Relaxed surfaces of Cs2Zn3SnP4 (Ibam)

Miller indices refer to the conventional cell with roughly a = 5.7 Å, b = 11.5 Å, c = 14.6 Å. A slab's termination, or an adsorbate's site, needn't be the most stable one. Unless it was free, the lattice is the bulk crystal's, which may come from another functional.

A (001) slab (8 Cs, 16 P, 4 Sn and 12 Zn atoms), relaxed in r2SCAN+rVV10:
40
Lattice="5.8178 0 0 0 11.5261 0 0 0 31.2589" pbc="T T F"
Cs 4.415 1.478 8.555
Cs 4.311 7.241 8.555
P 1.474 1.536 10.453
P 4.361 4.344 10.455
P 1.435 7.299 10.453
P 4.366 10.107 10.455
Sn 2.872 0.007 11.898
Zn 5.812 0.012 11.917
Zn 5.817 2.791 11.935
Zn 2.906 3.024 11.901
Sn 0.037 5.77 11.898
Zn 2.915 5.775 11.917
Zn 2.91 8.554 11.935
Zn 0.003 8.787 11.901
P 4.345 1.461 13.354
P 1.442 4.286 13.38
P 4.381 7.224 13.354
P 1.466 10.049 13.38
Cs 1.426 1.434 15.636
Cs 4.335 4.329 15.623
Cs 1.483 7.197 15.636
Cs 4.392 10.092 15.623
P 4.351 1.477 17.879
P 1.436 4.302 17.905
P 4.375 7.24 17.879
P 1.472 10.065 17.905
Zn 2.908 2.972 19.323
Zn 2.903 5.751 19.342
Zn 0.001 8.735 19.323
Zn 0.006 11.514 19.342
Zn 5.815 2.739 19.358
Sn 5.781 5.756 19.361
Zn 2.912 8.502 19.358
Sn 2.946 11.52 19.361
P 1.452 1.419 20.804
P 4.383 4.227 20.806
P 1.457 7.182 20.804
P 4.344 9.99 20.806
Cs 1.506 4.285 22.704
Cs 1.403 10.048 22.704

A (123) slab (16 Cs, 32 P, 8 Sn and 24 Zn atoms), relaxed in r2SCAN+rVV10:
80
Lattice="9.8499 0 0 -3.3075 16.0405 0 0 0 27.5574" pbc="T T F"
Sn 2.235 0.542 8.299
Zn 0.489 8.448 8.489
Zn -0.228 12.66 8.475
Zn 1.39 4.619 8.674
P 4.619 0.999 8.872
Cs 7.122 3.706 8.942
P 3.749 5.073 8.937
P -0.829 10.397 8.913
P 2.142 13.102 8.893
Cs 6.34 7.692 9.037
P 2.989 8.983 8.98
Cs 5.473 11.671 9.025
Cs 4.633 15.684 8.998
P 0.758 2.355 9.059
P -0.122 6.308 9.089
P -1.724 14.345 9.084
Zn 3.159 2.822 9.836
Sn 1.515 10.816 9.823
Zn 2.107 6.915 9.931
Zn 0.743 14.845 9.921
Zn 4.704 1.188 11.396
Sn 3.96 5.134 11.437
Zn 2.317 13.124 11.412
Zn 3.226 9.042 11.501
P 7.109 1.627 11.961
P 6.366 5.602 12.076
P 5.522 9.658 12.076
P 4.725 13.626 12.067
Cs 0.728 0.272 12.179
Cs -0.122 4.278 12.179
Cs -0.909 8.258 12.151
Cs -1.724 12.276 12.203
P 0.79 14.966 12.34
P 3.305 2.88 12.388
P 1.659 10.897 12.368
P 2.495 6.919 12.466
Zn 3.935 11.48 12.949
Zn 4.87 7.403 13.023
Sn 3.196 15.422 12.968
Zn 5.729 3.332 13.056
Zn 7.359 1.686 14.534
Zn 6.5 5.756 14.501
Sn 5.725 9.707 14.589
Zn 4.985 13.65 14.608
P -0.117 2.17 15.091
P -0.926 6.209 15.169
P -1.719 10.163 15.217
P -2.588 14.232 15.19
Cs 3.288 0.831 15.407
Cs 2.501 4.81 15.379
Cs 1.65 8.817 15.378
Cs 0.795 12.853 15.354
P 5.862 3.487 15.482
P 4.195 11.504 15.491
P 3.399 15.472 15.481
P 5.119 7.462 15.596
Zn 9.002 0.047 16.057
Sn 8.268 3.955 16.12
Zn 6.604 12.005 16.146
Zn 7.524 7.901 16.162
Zn 0.272 2.174 17.626
Zn -1.672 10.284 17.636
Zn -0.78 6.267 17.721
Sn -2.444 14.313 17.734
Cs 5.888 1.396 18.52
P 2.5 2.781 18.468
P 1.62 6.734 18.498
P 0.795 10.785 18.474
Cs 3.448 13.458 18.533
P 9.239 0.106 18.578
P 8.479 4.016 18.621
Cs 5.106 5.383 18.615
Cs 4.288 9.445 18.559
P -0.1 14.732 18.645
P 7.61 8.09 18.685
P 6.779 12.027 18.664
Zn 0.988 4.469 18.883
Zn 1.89 0.641 19.068
Zn -0.701 12.469 19.082
Sn 0.143 8.546 19.259

A (011) slab (8 Cs, 16 P, 4 Sn and 12 Zn atoms), relaxed in r2SCAN+rVV10:
40
Lattice="5.8178 0 0 2.9089 9.4105 0 0 0 34.4213" pbc="T T F"
P 1.589 5.09 8.34
Zn 2.958 6.772 8.807
Cs 1.533 1.652 8.946
P 4.515 7.74 10.005
Sn 5.739 5.554 10.195
Zn 2.71 4.736 10.426
P 4.539 3.282 10.628
Cs 7.349 9.203 11.625
P 7.198 5.527 12.345
Zn 2.964 3.563 12.643
Zn 5.846 3.522 12.716
P 1.509 1.544 12.884
Cs 4.329 7.336 13.721
P 4.341 3.821 14.672
Zn 5.829 1.794 14.906
Sn 2.915 1.75 14.974
P 7.29 9.123 15.207
Cs 7.248 5.584 16.046
P 1.441 2.021 17.001
Zn 5.824 0.073 17.11
Zn 5.811 9.335 17.312
P 4.377 7.387 17.421
Cs 4.388 3.824 18.375
P 4.346 0.284 19.215
Sn 2.903 7.658 19.448
Zn 5.806 7.614 19.515
P 7.294 5.586 19.749
Cs 1.489 2.072 20.7
P 4.309 7.864 21.537
Zn 5.79 5.886 21.705
Zn 2.853 5.845 21.778
P 4.437 3.881 22.076
Cs 4.287 0.205 22.797
P 7.096 6.126 23.793
Zn 3.107 4.671 23.995
Sn 5.897 3.854 24.227
P 1.302 1.668 24.417
Cs 4.284 7.756 25.475
Zn 2.86 2.636 25.615
P 4.228 4.318 26.082

A (001) slab (12 Cs, 24 P, 6 Sn and 18 Zn atoms), relaxed in r2SCAN+rVV10 with the first 24 atoms held:
60
Lattice="5.8178 0 0 0 11.5261 0 0 0 38.6984" pbc="T T F"
Cs 1.426 1.433 15.629
Cs 4.335 4.33 15.629
Cs 1.482 7.196 15.629
Cs 4.391 10.093 15.629
P 4.351 1.472 17.892
P 1.443 4.291 17.892
P 4.375 7.235 17.892
P 1.466 10.054 17.892
Zn 0 0 19.349
Sn 2.909 0 19.349
Zn 0 2.766 19.349
Zn 2.909 2.997 19.349
Sn 0 5.763 19.349
Zn 2.909 5.763 19.349
Zn 2.909 8.529 19.349
Zn 0 8.76 19.349
P 1.466 1.472 20.806
P 4.375 4.291 20.806
P 1.443 7.235 20.806
P 4.351 10.054 20.806
Cs 4.391 1.433 23.069
Cs 1.482 4.33 23.069
Cs 4.335 7.196 23.069
Cs 1.426 10.093 23.069
Cs 4.415 1.478 8.555
Cs 4.311 7.241 8.555
P 1.474 1.536 10.453
P 4.361 4.344 10.455
P 1.435 7.299 10.453
P 4.366 10.107 10.455
Sn 2.872 0.007 11.898
Zn 5.812 0.012 11.917
Zn 5.817 2.791 11.935
Zn 2.906 3.024 11.901
Sn 0.037 5.77 11.898
Zn 2.915 5.775 11.917
Zn 2.91 8.554 11.935
Zn 0.003 8.787 11.901
P 4.345 1.461 13.354
P 1.442 4.286 13.38
P 4.381 7.224 13.354
P 1.466 10.049 13.38
P 1.466 1.477 25.319
P 4.381 4.302 25.345
P 1.442 7.24 25.319
P 4.345 10.065 25.345
Zn 0.003 2.739 26.797
Zn 2.91 2.972 26.763
Sn 0.037 5.756 26.8
Zn 2.915 5.751 26.782
Zn 2.906 8.502 26.797
Zn 5.817 8.735 26.763
Sn 2.872 11.52 26.8
Zn 5.812 11.514 26.782
P 4.366 1.419 28.243
P 1.435 4.227 28.245
P 4.361 7.182 28.243
P 1.474 9.99 28.245
Cs 4.311 4.285 30.143
Cs 4.415 10.048 30.143
